Relaxed structures: Pm-3m ErMg(110) on Pnma YAlO3(001)

2 cells of ErMg(110) on 1 of YAlO3(001), with [1-10] along [100]; the film is strained by +0.1% and −1.8% in the plane and +0.9% along its normal. The learned potential PET-MAD placed the film on the substrate, for up to three pairs of terminations. DFT then relaxed up to 6 Å on each side of the interface, with the rest of the substrate held and the rest of the film rigid, and the same atoms of each slab alone.

The interface (14 Al, 10 Er, 10 Mg, 42 O and 14 Y atoms), relaxed in r2SCAN+rVV10:
90
Lattice="5.3082 0 0 0 7.3587 0 0 0 43.2" pbc="T T F"
O 1.717 0.129 6.642
O 1.718 3.551 6.64
O 0.017 5.519 7.181
Y 2.428 5.521 7.448
Y 2.765 1.843 7.477
Al 0.158 3.725 7.604
Al 0.158 7.313 7.605
O 5.098 1.84 7.674
O 3.788 3.954 8.566
O 3.788 7.083 8.568
O 1.081 3.957 9.157
O 1.083 7.078 9.156
O 2.512 1.839 9.689
Y 5.016 5.519 10.035
Al 2.664 0.001 10.121
Al 2.664 3.677 10.121
Y 0.253 1.84 10.175
O 2.791 5.518 10.547
O 4.205 0.337 11.193
O 4.205 3.342 11.193
O 1.565 0.328 11.664
O 1.565 3.351 11.664
O 0.111 5.519 12.278
Y 2.93 1.84 12.647
Al 0 0 12.708
Al 0 3.679 12.708
Y 2.378 5.519 12.769
O 5.197 1.84 13.137
O 3.752 4.001 13.774
O 3.752 7.037 13.774
O 1.098 4.001 14.226
O 1.098 7.037 14.226
O 2.543 1.84 14.863
Y 5.032 5.519 15.231
Al 2.654 0 15.292
Al 2.654 3.679 15.292
Y 0.276 1.84 15.353
O 2.765 5.519 15.721
O 4.21 0.322 16.358
O 4.21 3.357 16.358
O 1.556 0.322 16.81
O 1.556 3.357 16.81
O 0.111 5.519 17.447
Y 2.93 1.84 17.815
Al 0 0 17.876
Al 0 3.679 17.876
Y 2.378 5.519 17.937
O 5.197 1.84 18.305
O 3.749 4.001 18.936
O 3.749 7.038 18.936
O 1.091 3.997 19.399
O 1.092 7.041 19.399
O 2.544 1.839 20.028
Y 5.031 5.519 20.409
Al 2.656 0.003 20.46
Y 0.259 1.84 20.521
Al 2.656 3.676 20.46
O 2.751 5.519 20.873
O 4.215 0.272 21.517
O 4.215 3.407 21.517
O 1.559 0.331 21.986
O 1.559 3.348 21.986
O 0.161 5.519 22.691
Al 0.005 0.015 23.02
Al 0.006 3.664 23.02
Y 2.83 1.84 23.1
Y 2.476 5.519 23.12
O 5.124 1.84 23.403
O 3.857 3.985 24.194
O 3.857 7.053 24.194
Er 5.045 5.519 25.449
Er 5.239 1.839 25.619
Mg 2.433 3.699 25.769
Mg 2.433 7.338 25.769
Mg 5.108 3.716 28.306
Mg 5.108 7.321 28.306
Er 2.457 1.84 28.396
Er 2.434 5.519 28.422
Mg 2.434 0 31.065
Er 5.088 1.84 31.065
Mg 2.434 3.679 31.065
Er 5.088 5.519 31.065
Mg 5.094 0.001 33.728
Mg 5.094 3.68 33.728
Er 2.436 1.839 33.825
Er 2.436 5.519 33.825
Er 5.09 1.842 36.372
Er 5.09 5.521 36.372
Mg 2.435 0.003 36.544
Mg 2.435 3.682 36.544

The strained slab of Pm-3m ErMg(110) alone (10 Er and 10 Mg atoms), relaxed in r2SCAN+rVV10:
20
Lattice="5.3082 0 0 0 7.3587 0 0 0 24" pbc="T T F"
Mg 2.408 3.679 6.461
Mg 2.408 7.358 6.461
Er 5.062 1.839 6.878
Er 5.062 5.518 6.878
Er 2.408 1.839 9.197
Er 2.408 5.518 9.197
Mg 5.062 3.678 9.442
Mg 5.062 7.358 9.442
Er 5.059 1.839 12.004
Mg 2.405 3.678 12.004
Er 5.059 5.518 12.004
Mg 2.405 7.358 12.004
Mg 5.066 0 14.668
Mg 5.066 3.679 14.668
Er 2.407 1.838 14.764
Er 2.407 5.518 14.764
Er 5.061 1.841 17.311
Er 5.061 5.52 17.311
Mg 2.406 0.002 17.483
Mg 2.406 3.681 17.483

The interface (14 Al, 10 Er, 10 Mg, 42 O and 14 Y atoms), relaxed in r2SCAN+rVV10:
90
Lattice="5.3082 0 0 0 7.3587 0 0 0 43.2" pbc="T T F"
O 3.392 0.106 6.532
O 1.704 3.605 6.62
O 0.145 5.619 7.132
Y 2.761 1.975 7.518
Y 2.457 5.644 7.46
Al 0.192 3.791 7.604
Al 4.95 7.308 7.56
O 5.194 1.831 7.726
O 3.8 3.99 8.489
O 3.868 6.945 8.915
O 1.193 7.127 8.946
O 1.087 3.94 9.186
O 2.57 1.857 9.746
Y 5.096 5.529 10.121
Y 0.251 1.824 10.174
Al 2.662 3.687 10.188
Al 2.661 7.352 10.193
O 2.75 5.495 10.635
O 4.232 3.365 11.214
O 4.185 0.361 11.313
O 1.52 0.319 11.658
O 1.568 3.343 11.722
O 0.111 5.519 12.34
Y 2.93 1.84 12.708
Al 0 0 12.769
Al 0 3.679 12.769
Y 2.378 5.519 12.83
O 5.197 1.84 13.198
O 3.752 4.001 13.835
O 3.752 7.037 13.835
O 1.098 4.001 14.287
O 1.098 7.037 14.287
O 2.543 1.84 14.924
Y 5.032 5.519 15.292
Al 2.654 0 15.353
Y 0.276 1.84 15.414
Al 2.654 3.679 15.353
O 2.765 5.519 15.782
O 4.21 0.322 16.419
O 4.21 3.357 16.419
O 1.556 0.322 16.871
O 1.556 3.357 16.871
O 0.111 5.519 17.508
Al 0 0 17.937
Y 2.93 1.84 17.876
Al 0 3.679 17.937
Y 2.378 5.519 17.998
O 5.197 1.84 18.366
O 3.75 4.002 18.998
O 3.751 7.036 19.004
O 1.095 4 19.453
O 1.093 7.038 19.462
O 2.545 1.839 20.089
Al 2.655 3.684 20.517
Y 5.029 5.514 20.466
Al 2.655 7.355 20.53
Y 0.271 1.839 20.581
O 2.764 5.516 20.953
O 4.216 0.286 21.592
O 4.209 3.376 21.58
O 1.55 3.364 22.026
O 1.583 0.329 22.051
O 0.123 5.525 22.71
Al 0.035 0.006 23.059
Y 2.901 1.895 23.1
Al 0.02 3.668 23.084
Y 2.443 5.526 23.213
O 5.173 1.829 23.456
O 3.87 3.982 24.222
O 0.984 7.1 24.627
Er 5.142 5.432 25.548
Er 0.029 1.637 25.655
Mg 2.525 3.617 25.847
Mg 2.615 7.298 25.887
Mg 0.034 3.626 28.373
Mg 0.036 7.252 28.418
Er 2.692 1.773 28.481
Er 2.683 5.458 28.518
Er 0.001 1.763 31.158
Mg 2.655 3.602 31.158
Er 0.001 5.442 31.158
Mg 2.655 7.282 31.158
Mg 0.007 3.603 33.822
Mg 0.007 7.282 33.822
Er 2.656 1.762 33.919
Er 2.656 5.442 33.919
Er 0.003 1.765 36.465
Er 0.003 5.444 36.465
Mg 2.656 3.605 36.638
Mg 2.656 7.284 36.638
